Relaxed structures from a DFT study of the etch step (*O)SiF3 + HF(g) + H2O(g) → *OH + H2O(g) + SiF4(g) (HF breaking the last Si-O back bond, with H2O as the proton's relay; once the site has reacted with 2 HF) on α-cristobalite SiO2(101) with 4.9 single silanols per nm²

They can include metastable forms and reference structures, such as a clean host or a free molecule. Learned potentials proposed many of the starting structures, and made any amorphous part.

A slab (F4H20O64Si32), relaxed in r2SCAN+rVV10 with the first 40 atoms held:
120
Lattice="12.8567 0 0 -2.0524 12.6918 0 0 0 25" pbc="T T F"
H 7.08 2.814 6
H 3.353 5.987 6
H -0.375 9.16 6
H 8.755 12.333 6
H 1.73 0.184 6.474
H 10.859 3.357 6.474
H 7.132 6.53 6.474
H 3.405 9.703 6.474
O 5.86 1.102 7.332
O 2.133 4.275 7.332
O 11.262 7.448 7.332
O 7.535 10.621 7.332
Si 6.589 2.542 7.355
Si 2.862 5.715 7.355
Si -0.866 8.888 7.355
Si 8.264 12.061 7.355
Si 2.254 0.295 7.843
O 9.267 0.518 7.774
Si 11.383 3.467 7.843
O 5.539 3.691 7.774
Si 7.656 6.64 7.843
O 1.812 6.864 7.774
Si 3.929 9.813 7.843
O 10.941 10.037 7.774
O 0 2.816 7.898
O 9.129 5.989 7.898
O 5.402 9.162 7.898
O 1.675 12.335 7.898
Si 5.232 0.017 8.345
O 2.383 1.84 8.29
Si 1.505 3.19 8.345
O 11.512 5.013 8.29
Si 10.634 6.363 8.345
O 7.785 8.186 8.29
Si 6.907 9.536 8.345
O 4.058 11.358 8.29
O 7.806 2.577 8.414
O 4.078 5.75 8.414
O 0.351 8.923 8.414
O 9.481 12.096 8.414
Si 9.104 1.717 8.849
Si 5.376 4.888 8.85
Si 10.776 11.238 8.849
O 10.406 2.673 8.864
O 6.677 5.846 8.863
Si 1.653 8.066 8.859
O 2.955 9.019 8.862
O -0.775 12.189 8.864
O 5.247 0.63 9.838
O 1.552 3.884 9.797
O 10.672 7.035 9.81
O 6.905 10.167 9.831
O 5.191 4.26 10.327
O 10.525 10.679 10.342
O 8.932 1.136 10.359
O 1.49 7.516 10.373
O 0.183 2.188 11.203
Si 0.909 3.634 11.247
O 9.085 5.506 11.207
Si 9.977 6.854 11.247
O 1.697 11.654 11.238
Si 4.529 0.383 11.262
O 5.57 8.403 11.26
Si 6.205 9.901 11.264
O 3.464 1.588 11.517
O -0.151 4.804 11.584
O 9.021 8.11 11.572
O 4.991 10.892 11.604
H 5.066 11.846 11.732
Si 9.532 1.5 11.812
Si 5.689 4.411 11.86
Si 1.934 7.718 11.922
Si 11.047 10.887 11.859
O 9.678 3.092 12.025
O -0.378 10.175 12.023
O 10.967 0.826 12.067
O 7.19 3.849 12.069
O 3.415 7.126 12.196
O -1.595 12.447 12.216
Si 12.523 1.154 12.338
Si 8.705 4.361 12.285
O 5.759 5.972 12.251
O 5.69 0.477 12.386
O 2.079 3.676 12.363
O 11.13 6.785 12.381
Si 4.992 7.378 12.368
O 2.008 9.271 12.351
O 7.375 10.027 12.385
Si 1.133 10.631 12.368
Si 3.327 2.693 12.695
Si -0.403 5.918 12.734
Si 8.714 9.198 12.73
O 4.668 3.592 12.807
O 0.875 6.902 12.839
O 8.526 0.883 12.94
O 9.972 10.204 12.864
H 5.631 -0.001 13.233
O -0.121 1.827 13.804
O 8.91 4.929 13.794
O 1.148 11.368 13.813
O 5.338 7.967 13.866
H 0.791 1.812 14.135
O 2.913 1.965 14.095
H 9.808 4.869 14.149
O -0.773 5.187 14.142
H 6.283 7.893 14.087
O 8.338 8.437 14.13
H 3.2 1.054 14.23
H -0.384 4.322 14.313
H 1.998 11.392 14.292
H 8.891 7.7 14.406
Si 8.366 1.123 14.509
F 3.559 11.839 14.702
H 5.002 9.322 14.775
F 6.982 1.742 14.873
H 4.198 11.036 14.993
F 9.491 2.072 15.052
F 6.463 12.445 15.273
O 4.988 10.103 15.382
H 5.876 10.48 15.372

A slab (F4H20O64Si32), relaxed in r2SCAN+rVV10 with the first 40 atoms held:
120
Lattice="12.8567 0 0 -2.0524 12.6918 0 0 0 25" pbc="T T F"
H 7.08 2.814 6
H 3.353 5.987 6
H -0.375 9.16 6
H 8.755 12.333 6
H 1.73 0.184 6.474
H 10.859 3.357 6.474
H 7.132 6.53 6.474
H 3.405 9.703 6.474
O 5.86 1.102 7.332
O 2.133 4.275 7.332
O 11.262 7.448 7.332
O 7.535 10.621 7.332
Si 6.589 2.542 7.355
Si 2.862 5.715 7.355
Si -0.866 8.888 7.355
Si 8.264 12.061 7.355
Si 2.254 0.295 7.843
O 9.267 0.518 7.774
Si 11.383 3.467 7.843
O 5.539 3.691 7.774
Si 7.656 6.64 7.843
O 1.812 6.864 7.774
Si 3.929 9.813 7.843
O 10.941 10.037 7.774
O 0 2.816 7.898
O 9.129 5.989 7.898
O 5.402 9.162 7.898
O 1.675 12.335 7.898
Si 5.232 0.017 8.345
O 2.383 1.84 8.29
Si 1.505 3.19 8.345
O 11.512 5.013 8.29
Si 10.634 6.363 8.345
O 7.785 8.186 8.29
Si 6.907 9.536 8.345
O 4.058 11.358 8.29
O 7.806 2.577 8.414
O 4.078 5.75 8.414
O 0.351 8.923 8.414
O 9.481 12.096 8.414
Si 9.105 1.719 8.849
Si 1.644 8.063 8.847
O 10.407 2.67 8.866
Si 5.377 4.893 8.852
O 6.678 5.85 8.859
O 2.954 9.013 8.864
Si 10.781 11.237 8.852
O -0.777 12.195 8.86
O 1.55 3.873 9.803
O 10.665 7.07 9.796
O 6.942 10.132 9.841
O 5.274 0.599 9.855
O 5.206 4.307 10.345
O 1.383 7.476 10.324
O 8.928 1.129 10.364
O 10.583 10.672 10.351
H 5.486 12.019 10.916
O 0.125 2.226 11.217
O 9.075 5.571 11.187
Si 9.982 6.906 11.24
Si 4.548 0.4 11.296
Si 0.897 3.648 11.253
Si 6.249 9.991 11.295
O 1.671 11.694 11.252
O 5.429 8.611 11.429
O 5.236 11.259 11.46
O 3.568 1.665 11.551
O -0.142 4.838 11.579
O 9.028 8.154 11.603
Si 9.508 1.561 11.823
Si 1.918 7.676 11.836
Si 5.697 4.536 11.873
Si 11.089 10.919 11.872
O 9.673 3.157 11.951
O 3.381 7.015 11.954
O 10.923 0.866 12.129
O 7.188 3.945 12.093
O -0.337 10.227 12.115
O 5.793 6.108 12.226
O 2.067 9.24 12.206
O -1.603 12.493 12.185
Si 8.715 4.428 12.269
Si 12.494 1.181 12.356
O 2.06 3.669 12.376
O 11.14 6.821 12.363
Si 4.88 7.427 12.404
O 7.416 10.089 12.411
Si 1.214 10.607 12.375
O 5.604 0.42 12.526
H 4.184 12.374 12.513
Si 3.369 2.775 12.718
Si -0.402 5.952 12.727
O 4.66 3.742 12.824
O 0.881 6.929 12.835
Si 8.75 9.246 12.764
O 8.438 1.043 12.932
O 10.001 10.26 12.871
O -0.117 1.827 13.827
O 8.971 4.969 13.778
O 1.413 11.211 13.863
O 4.96 7.87 13.952
O 2.992 2.056 14.13
H 9.885 4.945 14.099
O -0.797 5.228 14.132
H 0.793 1.784 14.157
H 4.417 8.636 14.202
O 8.44 8.552 14.203
H 2.265 11.024 14.281
H 3.52 1.296 14.394
H -0.348 4.409 14.365
H 8.694 7.636 14.354
Si 8.066 1.362 14.45
F 6.79 2.24 14.622
F 4.058 10.348 14.57
H 4.974 10.286 14.99
H 6.746 9.318 15.066
F 7.824 0.007 15.212
F 9.261 2.089 15.161
O 6.249 10.01 15.536
H 6.791 10.804 15.499

A slab (F4H20O64Si32), relaxed in r2SCAN+rVV10 with the first 40 atoms held:
120
Lattice="12.8567 0 0 -2.0524 12.6918 0 0 0 25" pbc="T T F"
H 7.08 2.814 6
H 3.353 5.987 6
H -0.375 9.16 6
H 8.755 12.333 6
H 1.73 0.184 6.474
H 10.859 3.357 6.474
H 7.132 6.53 6.474
H 3.405 9.703 6.474
O 5.86 1.102 7.332
O 2.133 4.275 7.332
O 11.262 7.448 7.332
O 7.535 10.621 7.332
Si 6.589 2.542 7.355
Si 2.862 5.715 7.355
Si -0.866 8.888 7.355
Si 8.264 12.061 7.355
Si 2.254 0.295 7.843
O 9.267 0.518 7.774
Si 11.383 3.467 7.843
O 5.539 3.691 7.774
Si 7.656 6.64 7.843
O 1.812 6.864 7.774
Si 3.929 9.813 7.843
O 10.941 10.037 7.774
O 0 2.816 7.898
O 9.129 5.989 7.898
O 5.402 9.162 7.898
O 1.675 12.335 7.898
Si 5.232 0.017 8.345
O 2.383 1.84 8.29
Si 1.505 3.19 8.345
O 11.512 5.013 8.29
Si 10.634 6.363 8.345
O 7.785 8.186 8.29
Si 6.907 9.536 8.345
O 4.058 11.358 8.29
O 7.806 2.577 8.414
O 4.078 5.75 8.414
O 0.351 8.923 8.414
O 9.481 12.096 8.414
Si 9.105 1.718 8.844
Si 1.645 8.065 8.848
Si 10.783 11.238 8.849
O 10.407 2.672 8.865
Si 5.377 4.892 8.857
O 6.682 5.842 8.862
O 2.955 9.011 8.865
O -0.775 12.197 8.862
O 5.263 0.642 9.831
O 1.566 3.877 9.801
O 10.65 7.021 9.82
O 6.902 10.144 9.84
O 1.378 7.498 10.334
O 10.61 10.668 10.348
O 8.936 1.127 10.352
O 5.204 4.311 10.359
O 0.197 2.164 11.185
Si 0.931 3.603 11.249
Si 4.594 0.354 11.269
O 9.112 5.491 11.274
Si 10.004 6.842 11.284
O 5.707 8.288 11.282
Si 6.253 9.819 11.292
O 1.845 11.595 11.279
O 3.499 1.517 11.552
O -0.136 4.754 11.608
O 4.974 10.724 11.641
O 9.066 8.094 11.655
Si 9.562 1.472 11.796
Si 1.958 7.625 11.837
Si 5.701 4.415 11.9
O 3.435 6.979 11.862
Si -1.705 10.887 11.86
O 9.693 3.056 12.025
H 4.954 11.631 11.968
O 10.993 0.791 12.062
O 7.201 3.82 12.073
O -0.261 10.208 12.07
O -1.524 12.455 12.206
Si 12.552 1.133 12.327
Si 8.722 4.324 12.323
Si 4.94 7.331 12.347
O 2.099 9.161 12.317
O 5.747 0.39 12.426
O 2.107 3.619 12.363
O 5.746 5.934 12.423
O 11.194 6.773 12.38
O 7.44 10.033 12.384
Si 1.286 10.556 12.401
H 6.323 1.16 12.478
Si 3.347 2.639 12.712
Si -0.361 5.887 12.746
O 4.716 3.498 12.805
O 0.952 6.826 12.828
Si 8.787 9.233 12.775
O 8.547 0.837 12.922
O 10.065 10.223 12.853
O -0.117 1.809 13.795
O 4.939 7.99 13.826
O 8.912 4.823 13.85
O 1.432 11.242 13.863
H 4.315 8.718 13.991
O 2.937 1.923 14.117
H 0.782 1.763 14.157
H 9.816 4.841 14.19
O -0.742 5.183 14.164
O 8.478 8.606 14.242
H 3.307 1.048 14.292
H 2.241 11.015 14.35
H -0.339 4.33 14.361
Si 8.73 0.592 14.493
H 9.106 7.991 14.626
F 3.845 10.26 14.842
F 7.593 12.036 14.786
F 7.339 0.313 15.145
F 9.392 1.828 15.186
H 6.216 8.955 15.154
H 4.767 10.178 15.241
H 6.791 10.345 15.447
O 6.057 9.761 15.673

A slab (F4H20O64Si32), relaxed in r2SCAN+rVV10 with the first 40 atoms held:
120
Lattice="12.8567 0 0 -2.0524 12.6918 0 0 0 25" pbc="T T F"
H 7.08 2.814 6
H 3.353 5.987 6
H -0.375 9.16 6
H 8.755 12.333 6
H 1.73 0.184 6.474
H 10.859 3.357 6.474
H 7.132 6.53 6.474
H 3.405 9.703 6.474
O 5.86 1.102 7.332
O 2.133 4.275 7.332
O 11.262 7.448 7.332
O 7.535 10.621 7.332
Si 6.589 2.542 7.355
Si 2.862 5.715 7.355
Si -0.866 8.888 7.355
Si 8.264 12.061 7.355
Si 2.254 0.295 7.843
O 9.267 0.518 7.774
Si 11.383 3.467 7.843
O 5.539 3.691 7.774
Si 7.656 6.64 7.843
O 1.812 6.864 7.774
Si 3.929 9.813 7.843
O 10.941 10.037 7.774
O 0 2.816 7.898
O 9.129 5.989 7.898
O 5.402 9.162 7.898
O 1.675 12.335 7.898
Si 5.232 0.017 8.345
O 2.383 1.84 8.29
Si 1.505 3.19 8.345
O 11.512 5.013 8.29
Si 10.634 6.363 8.345
O 7.785 8.186 8.29
Si 6.907 9.536 8.345
O 4.058 11.358 8.29
O 7.806 2.577 8.414
O 4.078 5.75 8.414
O 0.351 8.923 8.414
O 9.481 12.096 8.414
Si 9.1 1.719 8.844
Si 5.379 4.893 8.848
O 10.407 2.666 8.868
O 6.678 5.852 8.858
Si 1.649 8.062 8.856
O 2.951 9.021 8.861
Si 10.775 11.239 8.852
O -0.774 12.187 8.862
O 1.561 3.843 9.817
O 10.68 7.055 9.801
O 6.97 10.149 9.831
O 5.259 0.602 9.858
O 8.858 1.124 10.341
O 5.222 4.297 10.336
O 1.457 7.484 10.351
O 10.529 10.705 10.359
H 5.556 12.061 10.9
O 0.126 2.21 11.245
O 9.123 5.514 11.197
Si 9.997 6.87 11.243
O 1.57 11.734 11.202
Si 4.514 0.403 11.286
Si 0.918 3.62 11.276
Si 6.25 10.004 11.268
O 5.389 8.648 11.352
O 5.266 11.295 11.416
O 3.593 1.692 11.594
O -0.104 4.836 11.578
O 9.032 8.12 11.574
Si 9.469 1.496 11.804
Si 5.716 4.586 11.853
Si 1.918 7.724 11.889
Si 11.015 10.924 11.885
O 10.891 0.775 11.969
O 9.644 3.084 11.996
O 7.189 3.975 12.12
O 5.81 6.17 12.134
O 3.386 7.114 12.145
O -0.416 10.202 12.097
O 2 9.306 12.212
Si 8.734 4.391 12.297
Si 1.119 10.65 12.321
O -1.672 12.476 12.291
Si 12.416 1.181 12.36
O 2.073 3.638 12.405
O 11.148 6.803 12.375
Si 4.929 7.499 12.411
O 7.392 10.03 12.41
H 4.159 12.254 12.398
O 5.547 0.266 12.53
Si -0.385 5.935 12.734
Si 3.423 2.81 12.76
O 4.667 3.843 12.826
O 0.863 6.957 12.849
Si 8.715 9.174 12.76
O 8.426 0.916 12.892
O 9.968 10.201 12.901
O 12.533 1.937 13.775
O 9.016 4.953 13.795
O 1.208 11.291 13.819
O 5.107 8.016 13.929
H 1.86 11.982 13.986
H 9.938 4.937 14.095
O -0.76 5.177 14.125
O 3.287 2.039 14.177
O 8.389 8.413 14.156
H -0.394 4.293 14.263
H 8.783 7.551 14.324
H 5.996 8.194 14.255
Si 7.917 0.866 14.402
H 12.588 1.402 14.602
F 6.86 1.982 14.703
H 11.14 10.482 14.723
F 5.223 12.16 14.696
H -0.298 11.111 14.849
H 3.751 2.403 14.932
O -1.148 10.988 15.317
F 9.118 1.075 15.386
H -1.77 12.25 15.658
F 12.694 0.421 15.868

A slab (H18O63Si31), relaxed in r2SCAN+rVV10 with the first 40 atoms held:
112
Lattice="12.8567 0 0 -2.0524 12.6918 0 0 0 25" pbc="T T F"
H 7.08 2.814 6
H 3.353 5.987 6
H -0.375 9.16 6
H 8.755 12.333 6
H 1.73 0.184 6.474
H 10.859 3.357 6.474
H 7.132 6.53 6.474
H 3.405 9.703 6.474
O 5.86 1.102 7.332
O 2.133 4.275 7.332
O 11.262 7.448 7.332
O 7.535 10.621 7.332
Si 6.589 2.542 7.355
Si 2.862 5.715 7.355
Si -0.866 8.888 7.355
Si 8.264 12.061 7.355
Si 2.254 0.295 7.843
O 9.267 0.518 7.774
Si 11.383 3.467 7.843
O 5.539 3.691 7.774
Si 7.656 6.64 7.843
O 1.812 6.864 7.774
Si 3.929 9.813 7.843
O 10.941 10.037 7.774
O 0 2.816 7.898
O 9.129 5.989 7.898
O 5.402 9.162 7.898
O 1.675 12.335 7.898
Si 5.232 0.017 8.345
O 2.383 1.84 8.29
Si 1.505 3.19 8.345
O 11.512 5.013 8.29
Si 10.634 6.363 8.345
O 7.785 8.186 8.29
Si 6.907 9.536 8.345
O 4.058 11.358 8.29
O 7.806 2.577 8.414
O 4.078 5.75 8.414
O 0.351 8.923 8.414
O 9.481 12.096 8.414
Si 9.109 1.722 8.839
Si 10.779 11.237 8.849
O 10.406 2.679 8.864
Si 5.378 4.892 8.851
O 6.681 5.844 8.862
Si 1.651 8.065 8.852
O 2.953 9.019 8.862
O -0.776 12.193 8.862
O 5.269 0.639 9.842
O 1.51 3.85 9.815
O 10.644 7.014 9.822
O 6.914 10.154 9.832
O 8.948 1.135 10.341
O 5.193 4.294 10.34
O 1.453 7.491 10.348
O 10.572 10.658 10.34
Si 4.504 0.462 11.253
O 0.019 2.24 11.255
Si 0.824 3.647 11.254
O 9.08 5.471 11.254
Si 9.944 6.842 11.26
O 5.523 8.439 11.271
Si 6.207 9.909 11.269
O 1.675 11.734 11.256
O 3.422 1.67 11.431
O -0.183 4.868 11.567
O 8.982 8.095 11.576
O 5.059 10.998 11.58
Si 9.448 1.459 11.837
Si 5.644 4.48 11.885
Si 1.924 7.721 11.883
Si 11.049 10.907 11.866
H 5.367 11.852 11.909
O 9.575 3.039 12.107
O 7.127 3.879 12.139
O 3.383 7.093 12.134
O -0.357 10.26 12.122
O 10.866 0.809 12.228
O 2.033 9.291 12.238
O -1.66 12.484 12.178
Si 8.657 4.351 12.347
O 5.737 6.032 12.288
Si 12.437 1.166 12.391
O 1.982 3.666 12.387
O 11.094 6.815 12.4
Si 4.938 7.432 12.404
O 7.379 10.032 12.386
Si 1.187 10.656 12.363
O 5.479 0.563 12.546
H 6.388 0.892 12.509
Si 3.274 2.725 12.658
Si -0.422 5.972 12.731
Si 8.711 9.194 12.738
O 8.277 0.747 12.752
O 4.59 3.655 12.797
O 0.848 6.965 12.832
O 9.974 10.2 12.846
H 8.511 0.52 13.657
O 8.897 4.922 13.849
O 1.351 11.312 13.85
O -0.132 1.786 13.865
O 5.112 8.068 13.882
O 2.895 1.939 14.04
H 0.8 1.775 14.137
H 9.818 4.941 14.145
O -0.776 5.239 14.143
H 3.315 1.083 14.186
H 6.014 8.208 14.195
O 8.367 8.471 14.155
H 2.237 11.252 14.218
H -0.275 4.454 14.385
H 8.881 7.704 14.42
